Relaxed structures: amorphous SiO2/HfO2 with an oxide layer of 50% Ga and 50% Ho

Each slab has the added oxide between SiO2 below and HfO2 above. Learned potentials melted, quenched and relaxed it. DFT then relaxed only its middle, for up to 12 steps.

A slab (Ga4Hf24Ho4O108Si24), relaxed in r2SCAN:
164
Lattice="10.5 0 0 0 10.5 0 0 0 29" pbc="T T F"
O 4.016 4.548 5.372
O 9.2 5.596 5.444
O 1.372 5.433 5.492
O 5.059 8.904 5.453
O 6.581 5.103 5.578
O 3.246 7.139 5.552
O 7.426 7.683 5.618
O 5.934 2.507 5.736
O 7.062 10.428 5.69
O 8.515 2.015 5.839
O 2.529 9.743 5.83
O 0.161 3.307 6.012
Si 5.436 4.038 6.044
Si 2.9 5.617 5.96
Si 7.759 6.128 6.027
O 0.315 0.647 6.142
Si 3.629 8.592 6.124
Si 6.535 8.962 6.119
Si 0.003 4.905 6.165
Si 7.073 1.446 6.27
Si 9.963 1.967 6.542
Si 1.467 10.311 6.915
O 2.956 5.472 7.585
O 7.894 6.068 7.638
O 0.84 8.974 7.634
O 5.168 4.098 7.659
O 10.377 5.223 7.764
O 3.792 8.636 7.76
O 6.391 8.9 7.758
O 7.075 1.338 7.888
O 2.117 0.875 7.989
O 5.305 6.587 8.118
O 9.82 1.981 8.162
Si 4.356 5.309 8.383
O 4.625 1.343 8.468
Si 5.158 8.145 8.501
O 9.051 9.991 8.539
Si 9.157 5.873 8.617
Si 8.507 1.064 8.745
Si 10.192 8.885 8.823
Si 3.239 1.307 8.992
O 9.632 7.38 9.027
O 8.695 4.958 9.853
O 3.886 5.287 9.928
O 5.166 8.4 10.071
O 8.379 1.277 10.322
O 1.276 4.514 10.399
O 0.314 9.153 10.356
O 2.841 1.732 10.482
Si 2.495 5.483 10.761
O 1.89 7.046 10.871
Si 7.938 4.944 11.271
O 7.043 3.611 11.457
O 7.109 6.263 11.55
Si 0.741 8.03 11.461
Hf 6.065 7.932 11.764
Si 3.54 1.6 11.962
Ho 8.694 0.315 12.123
O 5.126 1.901 12.095
O 9.861 7.394 12.102
Ho 0.847 3.819 12.319
O 2.871 5.103 12.285
O 7.333 9.289 12.256
O 9.193 4.829 12.378
O 3.094 0.141 12.482
O 0.336 0.666 12.622
Si 6.282 2.898 12.686
O 1.443 8.729 12.794
O 2.677 2.624 12.856
O 4.687 7.644 13.039
Si 9.746 6.184 13.217
Si 1.618 10.352 13.165
O 7.488 1.927 13.434
O 0.755 5.788 13.535
Ho 2.917 6.779 13.687
O 5.828 3.851 13.854
Ga 2.828 3.505 14.462
O 8.811 6.28 14.518
O 0.975 3.369 14.661
O 1.774 10.488 14.767
O 8.072 0.086 15.032
O 3.474 5.098 14.979
Si 7.703 1.656 15.06
O 3.731 2.33 15.597
O 3.338 7.952 15.698
O 8.906 2.493 15.822
O 6.26 6.483 15.839
Ho 5.209 4.125 15.858
Ga 2.569 0.983 16.041
O 6.532 2.048 16.127
Hf 0.231 3.276 16.435
Hf 8.143 6.097 16.373
Ga 7.996 9.639 16.546
O 8.665 7.959 16.717
Si 2.276 8.393 16.83
O 0.819 7.711 16.945
Hf 4.98 7.372 17.026
O 9.7 4.88 17.102
O 1.531 2.003 17.188
O 6.237 9.319 17.197
O 2.494 9.961 17.225
O 6.892 4.448 17.381
O 1.902 4.474 17.518
O 4.579 5.505 17.594
O 9.434 10.121 17.727
Hf 7.644 2.593 17.858
Ga 1.774 6.191 18.081
O 2.998 7.605 18.136
O 9.558 2.524 18.379
Hf 9.666 8.051 18.567
O 8.396 6.402 18.684
O 3.651 1.403 18.782
O 7.269 0.96 18.887
Hf 2.473 3.023 18.948
O 5.848 7.29 18.866
Hf 5.895 5.266 19.141
Hf 9.602 4.83 19.232
O 0.384 6.494 19.222
Hf 6.254 9.65 19.183
Hf 2.604 10.361 19.291
Hf 9.829 0.65 19.392
O 1.168 1.337 19.617
O 0.596 9.324 19.615
O 7.695 3.912 19.662
O 4.324 3.959 19.669
O 8.08 8.992 19.726
O 0.832 3.9 19.805
O 4.338 9.378 19.75
O 2.582 5.177 21.368
O 6.084 5.178 21.367
O 9.582 5.177 21.367
O 2.581 10.429 21.38
O 6.084 10.428 21.378
O 9.581 10.428 21.383
O 2.583 2.648 21.567
O 6.08 2.649 21.568
O 9.581 2.65 21.569
O 2.582 7.903 21.572
O 6.081 7.902 21.571
O 9.582 7.902 21.573
Hf 0.832 3.763 21.849
Hf 7.83 3.764 21.85
Hf 4.331 3.762 21.851
Hf 0.832 9.016 21.864
Hf 4.333 9.015 21.862
Hf 7.832 9.016 21.863
Hf 2.582 1.179 22.962
Hf 6.081 1.177 22.961
Hf 9.58 1.181 22.963
Hf 2.581 6.424 22.954
Hf 6.081 6.425 22.954
Hf 9.581 6.423 22.954
O 0.831 5.128 23.324
O 4.333 5.128 23.325
O 7.834 5.13 23.324
O 0.833 10.383 23.339
O 4.336 10.381 23.336
O 7.83 10.382 23.338
O 0.832 2.325 23.379
O 4.33 2.323 23.382
O 7.829 2.325 23.38
O 0.832 7.569 23.383
O 4.33 7.569 23.384
O 7.829 7.569 23.383

A slab (Ga4Hf24Ho4O108Si24), relaxed in r2SCAN:
164
Lattice="10.5 0 0 0 10.5 0 0 0 29" pbc="T T F"
O 4.233 2.712 5.335
O 6.726 3.791 5.266
O 1.91 1.123 5.725
O 9.252 4.657 5.762
O 4.84 5.424 5.929
Si 5.255 3.833 5.951
O 0.233 6.815 6.079
O 0.331 9.541 6.101
Si 3.357 1.663 6.252
Si 7.985 3.82 6.293
O 4.16 0.255 6.479
O 8.288 2.269 6.612
O 8.543 8.26 6.554
Si 10.364 5.351 6.717
Si 10.164 8.204 6.714
Si 1.011 0.326 6.826
O 1.026 4.237 6.86
O 6.202 9.382 6.953
O 4.175 7.852 7.085
Si 4.406 6.244 7.295
Si 4.647 9.438 7.333
O 10.489 1.35 7.532
O 2.946 2.609 7.533
O 5.408 3.419 7.547
Si 7.622 9.087 7.607
O 7.623 4.59 7.684
O 3.037 5.492 7.686
Si 8.918 1.454 7.85
Si 2.288 4.052 7.861
O 8.337 10.475 7.944
O 1.908 10.267 8.051
O 9.9 5.67 8.249
O 10.433 8.205 8.328
Si 6.268 4.406 8.537
O 5.475 5.844 8.504
O 4.267 9.809 8.874
O 7.386 8.302 8.992
O 8.599 2.178 9.248
Si 10.288 6.881 9.255
Si 2.771 10.193 9.376
O 1.973 3.992 9.458
O 6.497 3.714 9.95
O 1.159 6.437 10.017
O 2.721 1.062 10.225
O 9.222 7.155 10.388
O 2.145 9.085 10.363
Si 7.79 2.856 10.472
Si 7.894 8.058 10.52
Si 1.654 5.024 10.655
O 8.183 9.482 11.238
O 8.639 3.884 11.321
O 7.241 1.721 11.466
O 0.565 4.424 11.645
O 2.984 5.353 11.606
O 7.069 7.15 11.616
O 4.796 0.827 11.696
Si 3.207 1.155 11.762
Si 2.056 9.02 11.968
O 3.222 7.949 12.42
Si 6.12 1.231 12.496
O 2.811 2.496 12.463
Si 9.678 4.366 12.467
O 0.592 8.664 12.477
O 2.612 10.399 12.666
Si 2.881 6.436 12.84
O 9.14 5.849 12.905
Si 8.224 9.776 12.854
Si 7.833 6.804 13.055
O 6.731 10.416 13.24
O 9.382 0.262 13.308
O 1.44 6.255 13.526
O 5.659 2.415 13.554
O 8.367 8.291 13.563
O 9.801 3.358 13.697
Ho 3.794 3.743 13.764
O 3.958 5.918 13.954
O 6.85 6.096 14.085
Ga 0.464 7.897 14.097
Ga 9.572 1.699 14.409
O 2.092 8.275 15.055
Ho 3.791 9.411 15.147
O 2.233 3.921 15.234
Ga 5.483 6.101 15.216
O 7.971 1.76 15.302
Hf 6.206 2.312 15.566
O 10.284 7.167 15.573
O 0.356 1.328 15.724
O 5.211 4.239 15.673
O 4.877 0.835 15.796
Ho 1.814 6.108 15.763
O 4.931 7.739 15.81
Ga 1.689 2.515 16.203
O 3.271 2.434 17.41
O 3.361 6.013 17.45
O 3.42 9.545 17.375
O 8.618 9.749 17.521
O 5.919 2.525 17.626
O 5.878 6.019 17.639
Ho 9.815 7.822 17.627
O 8.72 2.639 17.747
O 0.742 5.808 17.657
O 8.611 5.855 17.664
O 0.683 9.685 17.678
O 0.733 2.797 17.763
O 5.87 9.533 17.82
Hf 4.621 0.709 17.943
Hf 9.852 0.79 17.892
Hf 4.638 4.33 17.894
Hf 4.698 7.796 17.941
Hf 9.761 4.328 18.229
Hf 1.965 9.505 19.145
Hf 2.007 6.062 19.216
Hf 7.276 6.072 19.197
Hf 7.353 9.569 19.182
Hf 2.057 2.524 19.276
Hf 7.301 2.533 19.254
O 3.175 4.264 19.316
O 3.167 7.805 19.283
O 8.338 7.821 19.318
O 3.152 0.749 19.362
O 8.438 0.819 19.465
O 0.61 0.883 19.609
O 5.871 0.882 19.626
O 5.837 4.266 19.567
O 0.678 7.753 19.591
O 8.378 4.301 19.678
O 5.844 7.709 19.651
O 0.646 4.328 19.751
O 1.772 2.556 21.325
O 7.022 2.558 21.324
O 1.769 6.046 21.326
O 7.021 6.049 21.326
O 1.768 9.547 21.323
O 7.018 9.552 21.321
O 4.494 2.549 21.525
O 9.743 2.55 21.519
O 4.492 6.046 21.526
O 9.742 6.049 21.522
O 4.489 9.545 21.519
O 9.741 9.55 21.513
Hf 0.355 0.8 21.805
Hf 5.603 0.796 21.806
Hf 0.358 4.299 21.809
Hf 5.609 4.298 21.813
Hf 0.355 7.799 21.805
Hf 5.604 7.796 21.809
Hf 3.02 2.546 22.912
Hf 8.27 2.548 22.909
Hf 3.018 6.044 22.914
Hf 8.27 6.049 22.912
Hf 3.017 9.543 22.91
Hf 8.269 9.549 22.905
O 1.721 0.8 23.279
O 4.162 0.791 23.332
O 6.973 0.802 23.278
O 9.414 0.796 23.33
O 1.725 4.299 23.287
O 4.168 4.294 23.338
O 6.976 4.302 23.288
O 9.417 4.297 23.332
O 1.721 7.796 23.282
O 4.163 7.796 23.337
O 6.973 7.803 23.28
O 9.414 7.802 23.331

A slab (Ga4Hf24Ho4O108Si24), relaxed in r2SCAN:
164
Lattice="10.5 0 0 0 10.5 0 0 0 29" pbc="T T F"
O 2.177 1.953 5.043
O 4.917 3.121 5.304
O 10.025 1.533 5.46
O 7.594 2.522 5.557
O 1.139 9.95 5.562
O 7.888 10.375 5.689
Si 1.027 1.058 5.821
Si 3.613 2.255 5.815
O 4.228 0.771 5.989
Si 8.544 1.323 6.105
Si 6.32 3.353 6.141
O 6.665 4.953 6.149
O 7.317 7.693 6.087
O 0.892 7.412 6.301
O 9.104 5.886 6.422
O 3.289 8.769 6.44
O 0.946 4.78 6.643
Si 1.653 8.799 6.61
Si 7.544 6.204 6.729
Si 7.343 9.203 6.69
Si 0.102 6.146 6.951
Si 4.272 9.977 6.959
O 3.107 3.1 7.115
O 5.803 9.532 7.081
O 1.308 1.248 7.426
O 6.145 2.661 7.62
O 8.712 1.345 7.75
Si 2.081 4.221 7.651
O 3.034 5.487 8.006
O 8.376 9.32 7.97
O 1.35 9.315 8.151
O 3.615 0.023 8.344
O 7.179 6.339 8.308
Si 2.012 0.276 8.538
O 10.498 6.438 8.531
Si 8.544 0.18 8.874
O 5.203 4.545 8.969
O 1.591 3.711 9.14
O 4.713 7.086 9.063
Si 5.841 3.095 9.174
Si 4.049 5.616 9.214
Si 6.283 7.043 9.469
O 7.248 0.463 9.781
O 9.767 0.045 9.923
O 6.76 8.492 9.926
O 1.734 0.835 10.004
O 7.208 3.287 10.011
O 4.829 2.197 10.08
Si 10.087 6.105 10.053
O 8.76 5.244 10.303
Si 1.924 4.32 10.642
O 3.289 5.225 10.585
O 6.26 6.189 10.822
O 9.92 7.522 10.8
Si 6.63 9.841 10.78
Si 0.524 0.246 10.902
O 0.722 5.366 10.893
Si 8.037 4.065 11.138
O 5.115 10.269 11.105
O 1.201 9.308 11.426
Si 4.943 1.361 11.502
O 1.965 3.382 11.926
O 8.968 3.147 12.045
Si 0.298 8.078 12.019
O 7.483 9.737 12.15
O 0.393 0.944 12.308
O 6.237 1.848 12.301
Si 6.367 6.16 12.423
O 3.678 1.417 12.503
O 7.116 4.673 12.462
O 1.359 7.231 12.86
O 7.441 7.264 12.931
O 9.714 8.664 13.054
O 4.96 6.19 13.162
Si 8.094 8.711 13.228
Ho 0.155 2.811 13.331
Ho 2.425 10.281 13.311
Ho 7.122 2.88 13.832
Ho 3.224 3.288 13.845
O 3.759 8.895 14.113
O 1.334 4.538 14.256
O 1.958 1.661 14.481
Hf 1.459 6.423 14.639
Ga 4.66 7.407 14.588
O 9.036 2.576 14.838
O 5.206 3.154 14.809
O 8.035 9.216 14.761
O 6.223 6.959 15.423
O 0.8 9.832 15.359
O 3.27 6.462 15.54
O 10.363 7.089 15.509
Hf 9.575 8.883 15.95
Ga 1.733 0.744 16.122
O 3.068 3.877 16.462
O 7.737 4.616 16.526
Hf 8.832 3.036 16.745
O 3.477 1.332 16.784
O 6.922 1.962 16.812
Hf 4.946 2.946 16.776
O 0.393 1.848 16.898
O 10.398 4.378 17.095
Hf 6.814 6.297 17.106
O 8.529 7.566 17.341
Ga 1.543 3.376 17.452
O 5.247 4.825 17.525
Hf 3.517 5.905 17.544
O 1.649 7.32 17.577
O 5.026 7.418 17.636
O 9.066 10.165 17.623
Ga 0.441 5.896 17.938
O 1.765 10.231 18.068
O 5.28 10.239 18.223
O 1.95 4.909 18.507
Hf 6.939 0.867 18.577
Hf 0.018 0.732 18.705
Hf 3.542 0.694 18.739
O 8.81 2.169 18.738
O 5.193 2.229 18.794
O 1.797 2.206 18.945
Hf 8.724 8.246 19.24
Hf 1.793 8.36 19.288
Hf 5.304 8.389 19.309
O 7.005 6.789 19.389
O 10.291 6.665 19.452
O 3.483 6.769 19.504
O 7.171 9.457 19.518
O 10.48 9.312 19.622
O 3.49 9.355 19.716
O 10.484 4.036 20.41
O 3.547 4.051 20.449
O 7.024 4.063 20.363
O 3.549 1.52 20.634
O 7.001 1.514 20.566
O 10.437 1.475 20.611
Hf 1.78 3.127 20.827
Hf 5.27 3.087 20.819
Hf 8.75 3.067 20.816
O 1.733 7.512 21.216
O 5.235 7.511 21.211
O 8.747 7.508 21.215
Hf 0.005 5.975 21.415
Hf 3.505 5.978 21.413
Hf 7.01 5.976 21.413
O 1.754 4.989 21.912
O 5.255 4.992 21.91
O 8.754 4.985 21.92
O 1.738 10.083 21.893
O 5.243 10.084 21.881
O 8.738 10.079 21.896
Hf 3.485 0.684 22.43
Hf 6.986 0.683 22.442
Hf 10.484 0.681 22.44
O 1.744 2.019 22.595
O 5.242 2.019 22.597
O 8.745 2.015 22.613
Hf 1.741 8.415 23.022
Hf 5.242 8.42 23.017
Hf 8.744 8.411 23.023
O 3.494 7.164 23.154
O 6.995 7.166 23.151
O 10.495 7.16 23.16
O 3.497 9.606 23.733
O 6.984 9.604 23.742
O 10.49 9.601 23.742

A slab (Ga4Hf24Ho4O108Si24), relaxed in r2SCAN:
164
Lattice="10.5 0 0 0 10.5 0 0 0 29" pbc="T T F"
O 7.251 0.693 5.345
O 4.544 0.043 5.429
O 0.292 7.362 5.376
O 1.915 9.595 5.5
O 9.718 9.804 5.461
O 3.735 7.748 5.57
O 5.562 2.706 5.819
O 0.119 4.393 5.793
Si 0.486 8.895 5.945
Si 5.759 1.071 5.982
Si 3.477 9.357 5.951
Si 8.717 0.44 6.077
O 9.642 1.796 6.075
O 4.323 5.068 6.075
Si 0.344 5.976 6.272
Si 3.5 6.407 6.532
Si 5.507 4.121 6.691
O 1.92 6.02 6.75
Si 10.071 3.192 6.788
O 6.832 5.11 6.822
O 9.479 6.137 7.202
O 8.28 10.356 7.548
O 5.866 0.78 7.578
O 8.721 3.647 7.552
O 0.529 8.757 7.579
O 3.595 9.379 7.579
Si 8.234 5.179 7.689
O 0.654 3.058 8.004
O 4.152 6.838 7.959
O 6.113 8.684 7.965
O 5.189 3.599 8.199
Si 6.819 10.139 8.232
Si 4.563 8.34 8.383
O 0.574 0.648 8.575
Si 0.458 9.596 8.951
Si 0.278 2.086 9.241
O 8.064 5.716 9.184
O 9.206 2.231 9.588
O 9.622 9.137 9.732
Si 5.348 3.698 9.812
O 1.693 9.053 9.872
O 6.927 10.295 9.908
O 4.299 8.47 9.967
O 6.553 2.613 10.105
O 1.199 2.347 10.477
O 3.941 3.446 10.485
O 5.943 5.1 10.451
Si 8.081 2.626 10.663
Si 7.513 5.434 10.682
Si 2.963 8.826 10.797
Ga 2.232 3.717 10.927
O 1.428 5.422 10.856
Ga 9.078 8.078 11.028
O 8.296 4.12 11.282
Si 7.287 0.083 11.501
O 7.897 6.75 11.539
O 8.207 1.407 11.724
O 3.315 10.101 11.683
Si 1.318 6.578 11.941
O 2.639 7.595 11.873
O 8.098 9.29 12.129
O 10.434 7.409 12.192
O 6.035 0.468 12.507
O 2.097 3.273 12.708
O 5.637 3.134 13.228
Si 3.045 10.396 13.24
O 1.702 5.888 13.423
O 3.792 1.303 13.515
Si 5.385 1.556 13.539
O 5.637 5.844 13.58
O 1.54 10.189 13.683
Si 2.179 4.335 13.82
Ho 8.528 8.008 14.028
Si 5.319 4.413 14.193
Ho 3.929 7.058 14.188
O 3.895 9.296 14.205
O 3.64 4.617 14.458
O 7.394 9.732 14.884
O 0.991 4.109 14.956
O 5.786 1.327 15.133
O 9.794 9.401 15.222
Ga 0.551 2.363 15.507
Ga 0.689 5.972 15.513
O 9.523 6.667 15.466
O 9.381 1.483 15.574
O 2.14 7.145 15.629
Si 8.641 10.46 15.638
O 5.878 4.09 15.675
O 5.453 7.558 15.715
Ho 1.461 9.606 15.738
O 2.039 1.374 15.766
Ho 5.234 9.719 15.871
Hf 5.647 2.53 16.903
O 3.33 9.02 17.106
O 8.091 0.125 17.203
O 3.774 3.319 17.236
O 4.392 0.811 17.44
O 0.513 2.924 17.355
O 0.697 5.68 17.4
O 7.702 8.096 17.37
O 7.624 2.735 17.519
O 7.708 5.568 17.494
Hf 6.049 6.803 17.494
O 0.572 8.209 17.485
O 0.584 0.364 17.585
O 4.095 6.05 17.588
Hf 2.457 1.828 17.75
Hf 9.34 6.986 17.747
Hf 2.396 7.186 17.807
Hf 9.35 1.748 17.909
O 5.642 8.524 18.544
O 5.698 3.333 18.877
Hf 7.548 4.262 19.01
Hf 0.597 4.38 19.012
Hf 4.021 4.512 18.959
Hf 7.548 9.555 18.959
Hf 4.106 9.833 18.975
Hf 0.574 9.53 19.078
O 2.296 3.266 19.231
O 9.381 3.233 19.297
O 9.308 8.45 19.255
O 2.435 0.574 19.402
O 2.283 5.797 19.442
O 5.916 5.772 19.428
O 9.443 5.769 19.419
O 2.392 8.502 19.358
O 5.958 0.32 19.501
O 9.267 0.478 19.48
O 0.615 4.592 21.118
O 4.115 4.59 21.116
O 7.612 4.593 21.119
O 0.617 9.843 21.115
O 4.113 9.839 21.116
O 7.612 9.842 21.113
O 0.615 1.869 21.311
O 4.114 1.866 21.311
O 7.613 1.869 21.31
O 0.613 7.118 21.309
O 4.114 7.115 21.31
O 7.613 7.117 21.31
Hf 2.363 0.752 21.602
Hf 5.863 0.752 21.601
Hf 9.364 0.755 21.597
Hf 2.363 6.001 21.599
Hf 5.863 6.001 21.601
Hf 9.363 6.003 21.602
Hf 0.615 3.338 22.701
Hf 4.115 3.337 22.699
Hf 7.614 3.337 22.701
Hf 0.615 8.588 22.698
Hf 4.114 8.585 22.7
Hf 7.614 8.588 22.697
O 2.364 2.188 23.128
O 5.865 2.188 23.127
O 9.364 2.19 23.125
O 2.365 4.629 23.072
O 5.861 4.628 23.073
O 9.364 4.631 23.074
O 2.363 7.437 23.124
O 5.864 7.438 23.126
O 9.364 7.441 23.125
O 2.363 9.878 23.073
O 5.864 9.879 23.072
O 9.363 9.881 23.067

A slab (Ga4Hf24Ho4O108Si24), relaxed in r2SCAN:
164
Lattice="10.5 0 0 0 10.5 0 0 0 29" pbc="T T F"
O 6.674 5.241 5.362
O 9.338 4.465 5.503
O 5.724 2.921 5.606
O 8.583 6.984 5.591
O 5.652 0.36 5.736
O 3.814 4.537 5.817
O 0.122 8.522 5.834
O 7.84 9.416 5.83
O 0.932 2.723 5.878
Si 8.158 5.497 5.992
O 5.369 8.294 5.982
O 1.144 0.239 6.077
Si 5.435 4.437 6.061
O 3.397 1.702 6.169
O 3.029 6.829 6.198
Si 9.041 8.372 6.248
Si 5.002 1.686 6.352
Si 6.322 9.556 6.396
Si 0.051 3.935 6.456
Si 1.845 1.586 6.579
O 1.177 5.092 6.679
O 2.973 9.179 6.723
Si 1.333 9.261 6.68
Si 2.759 5.348 6.78
Si 4.019 7.942 6.814
O 5.596 4.886 7.623
O 8.157 5.403 7.619
O 5.412 1.902 7.897
O 9.838 3.473 7.851
O 8.956 8.503 7.87
O 6.14 9.698 8.014
O 1.737 1.59 8.199
O 0.969 8.95 8.237
O 4.577 7.365 8.25
O 3.217 5.222 8.362
Si 8.679 4.283 8.669
Si 4.744 5.787 8.676
O 9.903 0.354 8.932
Si 9.995 9.21 8.882
O 7.448 3.324 9.128
Si 6.157 2.356 9.227
Si 0.815 1.131 9.463
Si 5.722 10.022 9.558
O 4.107 9.909 9.69
O 6.47 0.939 9.935
O 9.395 4.72 10.042
O 0.458 2.494 10.244
O 5.1 3.086 10.182
O 5.253 5.687 10.176
O 1.706 0.117 10.421
O 2.233 7.963 10.427
O 9.598 8.778 10.371
Si 2.849 9.441 10.661
O 6.326 9.159 10.812
Si 0.079 3.936 10.9
Si 5.225 4.368 11.145
O 1.289 4.967 11.067
Ga 1.427 6.726 11.502
O 6.637 4.4 11.973
Si 9.583 8.562 11.981
O 3.947 4.28 12.1
O 10.292 7.165 12.187
O 3.514 9.355 12.176
O 9.862 3.435 12.301
Si 6.79 9.425 12.338
O 8 8.299 12.507
O 7.233 0.438 12.848
O 10.099 9.809 12.843
Ho 7.741 2.834 12.936
O 4.932 6.834 12.982
O 2.456 7.182 13.129
Si 4.079 8.251 13.255
O 5.708 9 13.47
Ga 4.196 5.226 13.575
Ho 7.19 6.171 13.568
O 0.643 5.523 13.88
Hf 10.306 3.807 14.305
O 8.45 4.5 14.251
Si 1.832 6.4 14.445
O 5.716 4.776 14.47
Ga 9.957 10.427 14.547
O 10.053 1.796 14.608
Ga 6.986 0.518 14.77
O 6.945 2.308 14.919
O 3.751 8.482 14.853
O 3.038 5.4 14.959
O 4.089 2.261 15.088
O 6.951 6.964 15.541
O 8.317 9.982 15.451
O 5.44 10.443 15.638
O 0.784 10.004 15.716
O 1.198 3.659 15.756
O 1.485 7.104 15.842
Hf 5.513 3.532 15.963
Hf 5.633 8.382 15.982
Si 4.307 1.063 16.126
Hf 2.273 8.865 16.527
O 2.981 0.367 16.675
Ho 0.977 1.672 16.681
Hf 2.273 4.868 17.046
O 5.102 1.834 17.305
O 6.836 4.085 17.343
O 4.225 4.512 17.323
O 4.198 7.935 17.288
O 9.537 1.15 17.411
Ho 8.107 6.157 17.484
O 9.425 7.941 17.474
O 9.388 4.3 17.56
O 6.696 8.656 17.689
Hf 8.551 9.836 17.74
Hf 8.212 2.617 18.197
O 1.58 3.362 18.2
O 1.635 8.831 18.328
O 7.224 0.706 18.373
O 1.278 5.992 18.372
O 6.554 6.238 18.927
Hf 5.231 7.837 19.128
Hf 0.115 7.861 19.125
Hf 0.131 4.441 19.193
Hf 5.396 4.477 19.152
Hf 5.444 1.187 19.271
O 6.72 2.881 19.534
O 9.384 9.481 19.531
O 9.464 6.168 19.597
O 4.63 9.783 19.551
O 4.21 2.771 19.66
O 9.46 2.835 19.679
O 4.156 6.191 19.651
O 0.169 0.977 21.298
O 5.417 0.969 21.293
O 0.163 4.486 21.295
O 5.411 4.472 21.288
O 0.171 7.992 21.305
O 5.419 7.968 21.296
O 2.888 0.976 21.49
O 8.138 0.976 21.494
O 2.882 4.475 21.481
O 8.135 4.482 21.488
O 2.889 7.978 21.493
O 8.141 7.98 21.5
Hf 3.998 2.726 21.77
Hf 9.248 2.731 21.775
Hf 4.002 6.225 21.772
Hf 9.253 6.23 21.784
Hf 4.004 9.726 21.777
Hf 9.257 9.731 21.789
Hf 1.415 0.979 22.883
Hf 6.664 0.974 22.881
Hf 1.414 4.479 22.878
Hf 6.66 4.475 22.877
Hf 1.42 7.98 22.888
Hf 6.665 7.973 22.885
O 0.114 2.738 23.249
O 5.363 2.725 23.247
O 2.558 2.73 23.3
O 7.805 2.727 23.3
O 0.122 6.234 23.258
O 2.564 6.225 23.299
O 5.367 6.218 23.25
O 7.81 6.223 23.309
O 0.12 9.738 23.269
O 2.563 9.731 23.305
O 5.368 9.722 23.254
O 7.81 9.727 23.311

A slab (Ga4Hf24Ho4O108Si24), relaxed in r2SCAN:
164
Lattice="10.5 0 0 0 10.5 0 0 0 29" pbc="T T F"
O 9.456 5.36 5.317
O 6.75 5.894 5.339
O 4.896 7.964 5.313
O 4.37 0.25 5.614
O 0.571 7.324 5.614
O 1.628 4.806 5.7
O 2.514 9.02 5.715
O 4.18 5.397 5.771
Si 5.356 6.507 5.932
Si 4.083 9.208 6.038
O 6.089 2.103 6.08
O 3.513 2.834 6.059
Si 8.049 5.33 6.144
Si 0.357 5.767 6.053
O 0.042 10.028 6.068
Si 1.043 8.726 6.274
Si 4.574 1.642 6.432
Si 3.06 4.377 6.372
O 7.927 3.803 6.653
O 8.487 1.21 6.849
Si 7.349 2.369 7.061
Si 9.803 0.37 7.272
O 8.207 6.273 7.465
O 5.62 6.753 7.515
O 4.476 9.098 7.619
O 0.142 5.611 7.674
O 1.114 8.47 7.866
O 4.504 1.344 8.036
O 0.369 1.413 7.976
O 2.906 4.525 7.996
O 9.441 9.755 8.4
Si 4.758 7.742 8.452
O 6.78 2.412 8.597
Si 9.351 6.058 8.579
O 3.315 7.041 8.619
Si 0.017 8.71 9.024
Si 5.546 1.588 9.249
Si 2.865 5.598 9.221
O 9.589 7.449 9.288
Si 0.573 1.795 9.53
O 0.792 3.362 9.7
O 9.318 5.009 9.798
O 5.622 8.106 9.752
O 6.023 0.231 9.969
O 1.488 5.708 10.108
O 4.094 5.153 10.2
O 1.952 1.21 10.286
O 9.73 1.349 10.308
O 4.885 2.544 10.357
Si 0.263 4.656 10.508
O 0.53 9.096 10.527
Si 5.699 9.36 10.788
Si 4.358 3.857 11.107
O 4.364 9.424 11.619
Si 2.346 1.889 11.711
O 2.904 3.408 11.683
O 7.026 9.112 11.776
O 9.28 7.566 11.921
O 6.855 6.473 12.05
Si 10.497 8.646 12.024
Ga 9.802 1.197 12.06
O 10.494 4.461 12.071
O 5.42 4.225 12.257
Si 7.742 7.775 12.389
O 0.941 1.888 12.586
O 9.688 9.963 12.694
O 3.221 1.161 12.883
O 1.23 8.234 12.946
Si 6.009 5.494 13.05
Ho 3.059 9.419 13.247
O 8.91 2.013 13.457
Ga 10.01 3.584 13.612
O 4.763 6.32 13.688
O 7.855 8.029 14.026
O 7.006 5.057 14.225
Ga 2.047 1.874 14.344
Ho 8.192 10.426 14.298
O 1.107 3.449 14.685
O 9.539 4.993 14.73
O 4.475 8.773 14.67
O 1.829 0.093 14.85
Si 4.628 7.227 15.045
Ho 1.043 5.69 15.347
Hf 8.106 6.328 15.298
O 3.374 2.225 15.664
O 3.17 6.716 15.693
O 9.948 7.202 15.849
O 9.525 10.382 15.757
O 6.06 7.013 15.915
O 6.225 1.434 16.015
Ga 0.723 10.037 16.129
Si 4.687 1.656 16.358
O 4.113 0.541 17.431
O 1.066 8.718 17.434
O 8.12 6.001 17.468
O 1.072 0.795 17.64
O 4.776 2.877 17.6
O 8.339 3.344 17.634
O 1.048 5.98 17.579
O 1.093 3.313 17.712
O 4.734 8.547 17.715
O 8.071 8.49 17.719
O 8.307 0.826 17.929
O 4.738 5.897 17.891
Ho 2.949 7.303 17.858
Hf 9.863 7.426 17.854
Hf 2.721 2.131 18.042
Hf 6.773 2.138 18.001
Hf 6.312 7.345 18.006
Hf 9.936 2.163 18.189
Hf 1.167 4.787 19.241
Hf 8.208 4.805 19.194
Hf 4.604 9.912 19.192
Hf 4.715 4.624 19.307
Hf 8.105 9.848 19.269
Hf 1.15 9.948 19.28
O 2.945 3.599 19.38
O 6.505 3.609 19.4
O 9.93 8.86 19.413
O 2.847 8.897 19.462
O 6.285 0.877 19.552
O 9.909 3.619 19.59
O 9.869 6.161 19.591
O 6.356 8.836 19.556
O 2.83 0.94 19.67
O 2.81 6.071 19.718
O 6.538 6.124 19.701
O 10.046 0.916 19.761
O 1.149 4.997 21.357
O 4.656 4.998 21.359
O 8.15 4.994 21.36
O 1.149 10.247 21.356
O 4.659 10.247 21.358
O 8.15 10.245 21.361
O 1.149 2.27 21.549
O 1.151 7.522 21.549
O 4.651 2.272 21.551
O 8.148 2.27 21.557
O 4.653 7.522 21.552
O 8.151 7.521 21.554
Hf 2.901 1.158 21.84
Hf 6.4 1.155 21.846
Hf 9.899 1.155 21.843
Hf 2.902 6.408 21.84
Hf 6.402 6.405 21.844
Hf 9.9 6.406 21.842
Hf 1.15 3.742 22.938
Hf 4.651 3.741 22.941
Hf 8.15 3.741 22.944
Hf 1.153 8.992 22.939
Hf 4.654 8.992 22.941
Hf 8.153 8.991 22.943
O 2.9 5.034 23.31
O 6.4 5.032 23.317
O 9.899 5.034 23.315
O 2.902 10.284 23.309
O 6.401 10.281 23.319
O 9.901 10.283 23.316
O 2.899 2.594 23.364
O 6.398 2.591 23.371
O 9.901 2.593 23.368
O 2.902 7.844 23.366
O 6.402 7.84 23.37
O 9.904 7.843 23.366
